Relaxed structures from a DFT study of BHOC(CH3)(CHC(CH3)(O)) adsorbed on Mo(111)

They can include metastable forms and reference structures, such as a clean host or a free molecule. Learned potentials proposed many of the starting structures, and made any amorphous part.

A slab (BC5H8Mo84O2), relaxed in rev-vdW-DF2 with the first 42 atoms held:
100
Lattice="11.7814 0 0 -5.8907 10.203 0 0 0 27.5" pbc="T T F"
Mo 9.257 0.486 6
Mo 1.683 1.943 6
Mo 5.891 3.401 6
Mo -1.683 4.859 6
Mo 2.525 6.316 6
Mo 6.732 7.774 6
Mo -0.841 9.231 6
Mo 6.732 0.972 6.909
Mo -0.841 2.429 6.909
Mo 3.366 3.887 6.909
Mo 7.574 5.344 6.909
Mo 0 6.802 6.909
Mo 4.208 8.26 6.909
Mo -3.366 9.717 6.909
Mo 0 0 7.818
Mo 4.208 1.458 7.818
Mo 8.415 2.915 7.818
Mo 0.842 4.373 7.818
Mo 5.049 5.83 7.818
Mo -2.525 7.288 7.818
Mo 1.683 8.745 7.818
Mo 9.257 0.486 8.727
Mo 1.683 1.943 8.727
Mo 5.891 3.401 8.727
Mo -1.683 4.859 8.727
Mo 2.525 6.316 8.727
Mo 6.732 7.774 8.727
Mo -0.841 9.231 8.727
Mo 6.732 0.972 9.636
Mo -0.841 2.429 9.636
Mo 3.366 3.887 9.636
Mo 7.574 5.344 9.636
Mo 0 6.802 9.636
Mo 4.208 8.26 9.636
Mo -3.366 9.717 9.636
Mo 0 0 10.545
Mo 4.208 1.458 10.545
Mo 8.415 2.915 10.545
Mo 0.842 4.373 10.545
Mo 5.049 5.83 10.545
Mo -2.525 7.288 10.545
Mo 1.683 8.745 10.545
Mo 9.253 0.481 11.472
Mo 1.687 1.949 11.464
Mo 5.888 3.399 11.466
Mo -1.685 4.857 11.464
Mo 2.528 6.32 11.462
Mo 6.73 7.773 11.459
Mo -0.838 9.238 11.468
Mo 6.735 0.966 12.4
Mo -0.841 2.414 12.39
Mo 3.37 3.894 12.409
Mo 7.571 5.34 12.389
Mo 0.006 6.8 12.39
Mo 4.213 8.253 12.391
Mo -3.372 9.721 12.39
Mo 4.205 1.477 13.3
Mo 8.411 2.913 13.299
Mo 0.834 4.368 13.271
Mo 5.044 5.842 13.305
Mo -2.524 7.29 13.281
Mo 1.698 8.734 13.301
Mo 5.876 10.194 13.266
Mo 6.73 7.793 14.219
Mo -0.839 9.257 14.246
Mo 9.267 0.465 14.262
Mo 1.659 1.949 14.264
Mo 5.883 3.415 14.275
Mo -1.683 4.842 14.256
Mo 2.516 6.315 14.254
Mo 6.747 0.956 15.024
Mo -0.857 2.392 15.022
Mo 7.572 5.356 15.015
Mo -0.054 6.815 15.007
Mo -3.382 9.727 15.004
Mo 3.377 3.888 15.076
Mo 4.247 8.279 15.135
Mo 4.204 1.463 15.745
Mo 8.387 2.923 15.741
Mo -2.518 7.301 15.732
Mo 0.813 4.349 15.782
Mo 5.1 5.813 15.784
Mo 1.71 8.7 15.827
Mo 0.057 0.044 15.862
B 1.976 6.192 16.483
H 1.522 5.222 17.259
C 3.241 8.203 17.387
O 2.154 7.233 17.489
C 4.549 7.486 17.532
O 5.898 9.427 17.721
C 5.734 8.147 17.922
H 4.422 6.479 17.983
H -3.97 7.672 18.11
H 1.957 9.765 18.209
C 2.937 9.285 18.408
H 3.7 10.069 18.38
C 6.855 7.447 18.621
H 6.718 6.36 18.668
H 2.885 8.845 19.421
H 6.941 7.855 19.643

A slab (BC5H8Mo84O2), relaxed in rev-vdW-DF2 with the first 42 atoms held:
100
Lattice="11.7814 0 0 -5.8907 10.203 0 0 0 27.5" pbc="T T F"
Mo 9.257 0.486 6
Mo 1.683 1.943 6
Mo 5.891 3.401 6
Mo -1.683 4.859 6
Mo 2.525 6.316 6
Mo 6.732 7.774 6
Mo -0.841 9.231 6
Mo 6.732 0.972 6.909
Mo -0.841 2.429 6.909
Mo 3.366 3.887 6.909
Mo 7.574 5.344 6.909
Mo 0 6.802 6.909
Mo 4.208 8.26 6.909
Mo -3.366 9.717 6.909
Mo 0 0 7.818
Mo 4.208 1.458 7.818
Mo 8.415 2.915 7.818
Mo 0.842 4.373 7.818
Mo 5.049 5.83 7.818
Mo -2.525 7.288 7.818
Mo 1.683 8.745 7.818
Mo 9.257 0.486 8.727
Mo 1.683 1.943 8.727
Mo 5.891 3.401 8.727
Mo -1.683 4.859 8.727
Mo 2.525 6.316 8.727
Mo 6.732 7.774 8.727
Mo -0.841 9.231 8.727
Mo 6.732 0.972 9.636
Mo -0.841 2.429 9.636
Mo 3.366 3.887 9.636
Mo 7.574 5.344 9.636
Mo 0 6.802 9.636
Mo 4.208 8.26 9.636
Mo -3.366 9.717 9.636
Mo 0 0 10.545
Mo 4.208 1.458 10.545
Mo 8.415 2.915 10.545
Mo 0.842 4.373 10.545
Mo 5.049 5.83 10.545
Mo -2.525 7.288 10.545
Mo 1.683 8.745 10.545
Mo 1.684 1.944 11.447
Mo 9.255 0.49 11.47
Mo 5.89 3.404 11.464
Mo -1.679 4.861 11.466
Mo 2.522 6.313 11.473
Mo 6.73 7.776 11.461
Mo -0.839 9.231 11.469
Mo 6.736 0.972 12.397
Mo -0.843 2.431 12.363
Mo 3.359 3.884 12.389
Mo 7.576 5.337 12.389
Mo -0.003 6.797 12.413
Mo 4.208 8.249 12.397
Mo -3.369 9.719 12.399
Mo 11.775 0.006 13.283
Mo 4.212 1.46 13.278
Mo 8.421 2.914 13.302
Mo 0.834 4.346 13.3
Mo 5.043 5.822 13.295
Mo -2.534 7.308 13.299
Mo 1.673 8.736 13.306
Mo 1.682 1.963 14.203
Mo -1.654 4.87 14.213
Mo 9.249 0.473 14.253
Mo 5.904 3.379 14.267
Mo 2.487 6.284 14.276
Mo 6.724 7.754 14.254
Mo -0.849 9.259 14.272
Mo 6.753 0.972 15.043
Mo 3.387 3.913 15.041
Mo 7.586 5.33 15.015
Mo -0.021 6.799 15.036
Mo 4.206 8.255 15.022
Mo -0.914 2.381 15.105
Mo -3.398 9.716 15.054
Mo 5.059 5.833 15.747
Mo -2.558 7.317 15.745
Mo 1.68 8.747 15.743
Mo 11.777 0 15.776
Mo 4.204 1.478 15.795
Mo 8.423 2.957 15.801
Mo 0.863 4.293 15.88
B 2.105 2.156 16.448
C -0.221 1.857 17.235
H 3.077 1.793 17.262
O 1.041 2.596 17.372
C -1.445 2.741 17.472
O -0.4 4.884 17.47
C -1.334 4.104 17.891
H 9.553 2.177 18.006
H 0.662 0.01 18.082
H 10.648 0.134 18.234
C -0.192 0.71 18.249
H -2.63 5.697 18.526
C -2.311 4.699 18.867
H 8.584 4.067 19.01
H -0.046 1.116 19.268
H -1.807 4.828 19.84

A slab (BC5H8Mo84O2), relaxed in rev-vdW-DF2 with the first 42 atoms held:
100
Lattice="11.7814 0 0 -5.8907 10.203 0 0 0 27.5" pbc="T T F"
Mo 9.257 0.486 6
Mo 1.683 1.943 6
Mo 5.891 3.401 6
Mo -1.683 4.859 6
Mo 2.525 6.316 6
Mo 6.732 7.774 6
Mo -0.841 9.231 6
Mo 6.732 0.972 6.909
Mo -0.841 2.429 6.909
Mo 3.366 3.887 6.909
Mo 7.574 5.344 6.909
Mo 0 6.802 6.909
Mo 4.208 8.26 6.909
Mo -3.366 9.717 6.909
Mo 0 0 7.818
Mo 4.208 1.458 7.818
Mo 8.415 2.915 7.818
Mo 0.842 4.373 7.818
Mo 5.049 5.83 7.818
Mo -2.525 7.288 7.818
Mo 1.683 8.745 7.818
Mo 9.257 0.486 8.727
Mo 1.683 1.943 8.727
Mo 5.891 3.401 8.727
Mo -1.683 4.859 8.727
Mo 2.525 6.316 8.727
Mo 6.732 7.774 8.727
Mo -0.841 9.231 8.727
Mo 6.732 0.972 9.636
Mo -0.841 2.429 9.636
Mo 3.366 3.887 9.636
Mo 7.574 5.344 9.636
Mo 0 6.802 9.636
Mo 4.208 8.26 9.636
Mo -3.366 9.717 9.636
Mo 0 0 10.545
Mo 4.208 1.458 10.545
Mo 8.415 2.915 10.545
Mo 0.842 4.373 10.545
Mo 5.049 5.83 10.545
Mo -2.525 7.288 10.545
Mo 1.683 8.745 10.545
Mo 9.26 0.493 11.462
Mo 1.685 1.942 11.462
Mo 5.888 3.406 11.475
Mo -1.686 4.863 11.472
Mo 2.535 6.312 11.466
Mo 6.733 7.777 11.46
Mo -0.847 9.227 11.46
Mo 6.734 0.963 12.391
Mo -0.848 2.425 12.389
Mo 3.37 3.885 12.386
Mo 7.557 5.342 12.403
Mo 0.005 6.804 12.388
Mo 4.215 8.253 12.356
Mo -3.373 9.709 12.399
Mo 1.703 8.742 13.234
Mo 4.207 1.444 13.294
Mo 8.397 2.923 13.308
Mo 0.833 4.374 13.29
Mo 5.042 5.861 13.317
Mo -2.527 7.278 13.307
Mo 5.872 10.193 13.278
Mo 9.243 0.466 14.236
Mo 1.663 1.936 14.245
Mo 2.501 6.33 14.221
Mo 5.864 3.406 14.276
Mo -1.686 4.854 14.26
Mo 6.727 7.784 14.25
Mo -0.797 9.219 14.26
Mo 6.738 0.937 15.024
Mo -0.851 2.434 15.012
Mo 3.339 3.881 15.009
Mo 0.033 6.816 15.021
Mo -3.361 9.733 15.039
Mo 7.55 5.281 15.107
Mo 4.16 8.309 15.133
Mo 4.195 1.435 15.742
Mo 0.836 4.348 15.738
Mo 0.037 0.049 15.835
Mo 8.396 2.867 15.763
Mo 4.982 5.783 15.814
Mo -2.468 7.29 15.755
Mo 1.677 8.715 15.92
B 6.971 7.21 16.425
H 7.902 6.205 16.783
H 3.414 5.892 17.473
C 3.605 8.089 17.48
C 4.647 9.108 17.454
H 4.209 10.104 17.649
O 6.702 7.784 17.676
O 2.327 8.549 17.746
C 6.079 9.054 17.717
C 3.86 6.726 18.084
H 4.925 6.556 18.305
H 0.321 0.698 18.843
H -4.055 9.958 18.775
C -5.149 9.883 18.854
H 3.315 6.649 19.041
H -5.399 9.427 19.831

A slab (BC5H8Mo84O2), relaxed in rev-vdW-DF2 with the first 42 atoms held:
100
Lattice="11.7814 0 0 -5.8907 10.203 0 0 0 27.5" pbc="T T F"
Mo 9.257 0.486 6
Mo 1.683 1.943 6
Mo 5.891 3.401 6
Mo -1.683 4.859 6
Mo 2.525 6.316 6
Mo 6.732 7.774 6
Mo -0.841 9.231 6
Mo 6.732 0.972 6.909
Mo -0.841 2.429 6.909
Mo 3.366 3.887 6.909
Mo 7.574 5.344 6.909
Mo 0 6.802 6.909
Mo 4.208 8.26 6.909
Mo -3.366 9.717 6.909
Mo 0 0 7.818
Mo 4.208 1.458 7.818
Mo 8.415 2.915 7.818
Mo 0.842 4.373 7.818
Mo 5.049 5.83 7.818
Mo -2.525 7.288 7.818
Mo 1.683 8.745 7.818
Mo 9.257 0.486 8.727
Mo 1.683 1.943 8.727
Mo 5.891 3.401 8.727
Mo -1.683 4.859 8.727
Mo 2.525 6.316 8.727
Mo 6.732 7.774 8.727
Mo -0.841 9.231 8.727
Mo 6.732 0.972 9.636
Mo -0.841 2.429 9.636
Mo 3.366 3.887 9.636
Mo 7.574 5.344 9.636
Mo 0 6.802 9.636
Mo 4.208 8.26 9.636
Mo -3.366 9.717 9.636
Mo 0 0 10.545
Mo 4.208 1.458 10.545
Mo 8.415 2.915 10.545
Mo 0.842 4.373 10.545
Mo 5.049 5.83 10.545
Mo -2.525 7.288 10.545
Mo 1.683 8.745 10.545
Mo 9.255 0.476 11.457
Mo 1.688 1.946 11.469
Mo 5.878 3.407 11.467
Mo -1.68 4.864 11.463
Mo 2.532 6.316 11.472
Mo 6.732 7.772 11.464
Mo -0.845 9.229 11.469
Mo 6.728 0.966 12.391
Mo -0.846 2.435 12.375
Mo 3.379 3.89 12.411
Mo 7.568 5.345 12.357
Mo -0.003 6.8 12.402
Mo 4.2 8.248 12.368
Mo -3.37 9.707 12.406
Mo 8.395 2.92 13.216
Mo 11.765 0.003 13.263
Mo 4.196 1.443 13.307
Mo 0.852 4.372 13.298
Mo 5.088 5.838 13.33
Mo -2.549 7.264 13.305
Mo 1.675 8.74 13.298
Mo 9.244 0.522 14.238
Mo 5.893 3.384 14.239
Mo -1.698 4.854 14.228
Mo 6.736 7.798 14.199
Mo 1.672 1.938 14.261
Mo 2.539 6.297 14.262
Mo -0.869 9.188 14.264
Mo 6.734 0.967 15.016
Mo -0.877 2.472 14.986
Mo 3.397 3.893 15.036
Mo 0.003 6.783 15.033
Mo 4.161 8.257 15.03
Mo 7.626 5.248 15.123
Mo -3.377 9.707 15.063
Mo 4.188 1.433 15.746
Mo 0.856 4.353 15.74
Mo 11.731 0.081 15.772
Mo 5.113 5.948 15.846
Mo 1.656 8.749 15.755
Mo 8.432 2.838 15.888
Mo -2.586 7.298 15.865
B 5.983 8.211 16.535
H 6.085 9.295 17.301
C 8.308 5.746 17.434
O 6.356 7.135 17.403
C 7.616 4.474 17.535
H -2.388 5.63 17.635
C -3.987 7.08 17.636
O 8.418 3.379 17.752
H 5.87 3.317 18.001
H 5.524 5.073 18.018
C 6.287 4.305 18.238
H -3.905 8.924 18.767
C -3.597 7.873 18.86
H -2.504 7.851 18.993
H 6.458 4.366 19.329
H -4.055 7.447 19.773

A slab (BC5H8Mo84O2), relaxed in rev-vdW-DF2 with the first 42 atoms held:
100
Lattice="11.7814 0 0 -5.8907 10.203 0 0 0 27.5" pbc="T T F"
Mo 9.257 0.486 6
Mo 1.683 1.943 6
Mo 5.891 3.401 6
Mo -1.683 4.859 6
Mo 2.525 6.316 6
Mo 6.732 7.774 6
Mo -0.841 9.231 6
Mo 6.732 0.972 6.909
Mo -0.841 2.429 6.909
Mo 3.366 3.887 6.909
Mo 7.574 5.344 6.909
Mo 0 6.802 6.909
Mo 4.208 8.26 6.909
Mo -3.366 9.717 6.909
Mo 0 0 7.818
Mo 4.208 1.458 7.818
Mo 8.415 2.915 7.818
Mo 0.842 4.373 7.818
Mo 5.049 5.83 7.818
Mo -2.525 7.288 7.818
Mo 1.683 8.745 7.818
Mo 9.257 0.486 8.727
Mo 1.683 1.943 8.727
Mo 5.891 3.401 8.727
Mo -1.683 4.859 8.727
Mo 2.525 6.316 8.727
Mo 6.732 7.774 8.727
Mo -0.841 9.231 8.727
Mo 6.732 0.972 9.636
Mo -0.841 2.429 9.636
Mo 3.366 3.887 9.636
Mo 7.574 5.344 9.636
Mo 0 6.802 9.636
Mo 4.208 8.26 9.636
Mo -3.366 9.717 9.636
Mo 0 0 10.545
Mo 4.208 1.458 10.545
Mo 8.415 2.915 10.545
Mo 0.842 4.373 10.545
Mo 5.049 5.83 10.545
Mo -2.525 7.288 10.545
Mo 1.683 8.745 10.545
Mo 9.261 0.48 11.458
Mo 1.677 1.944 11.469
Mo 5.894 3.399 11.466
Mo -1.682 4.852 11.473
Mo 2.524 6.314 11.461
Mo 6.731 7.78 11.467
Mo -0.842 9.232 11.466
Mo 6.741 0.963 12.354
Mo -0.859 2.433 12.394
Mo 3.364 3.876 12.382
Mo 7.572 5.337 12.391
Mo -0.002 6.793 12.392
Mo 4.204 8.266 12.398
Mo -3.355 9.716 12.389
Mo -0.003 0.017 13.311
Mo 4.233 1.452 13.281
Mo 8.403 2.882 13.295
Mo 0.834 4.364 13.301
Mo 5.043 5.837 13.29
Mo -2.535 7.284 13.291
Mo 1.67 8.754 13.281
Mo 5.909 3.404 14.21
Mo 2.501 6.324 14.244
Mo -0.835 9.224 14.248
Mo 9.247 0.498 14.253
Mo 1.699 1.932 14.252
Mo -1.722 4.835 14.273
Mo 6.735 7.788 14.27
Mo 3.372 3.873 15
Mo 7.554 5.327 15.009
Mo -0.016 6.788 15.022
Mo 4.195 8.241 15.032
Mo -3.327 9.731 15.03
Mo 6.67 0.917 15.128
Mo -0.836 2.507 15.106
Mo 5.019 5.846 15.736
Mo -2.548 7.287 15.73
Mo 4.189 1.504 15.81
Mo 0.88 4.406 15.765
Mo 1.72 8.667 15.838
Mo -5.827 10.184 15.759
Mo 8.288 2.938 15.923
B 9.732 0.958 16.425
H -0.828 1.587 16.788
C 6.479 1.453 17.392
C 6.958 0.064 17.476
O 7.388 2.466 17.607
O 9.373 0.399 17.653
C 2.384 9.733 17.732
H 4.654 2.644 17.768
H 0.26 9.573 17.76
C 5.176 1.723 18.14
H 4.486 0.852 18.153
H 3.522 8.186 18.714
H 1.753 7.979 18.84
C 2.568 8.72 18.838
H 5.41 1.951 19.195
H 2.574 9.22 19.824
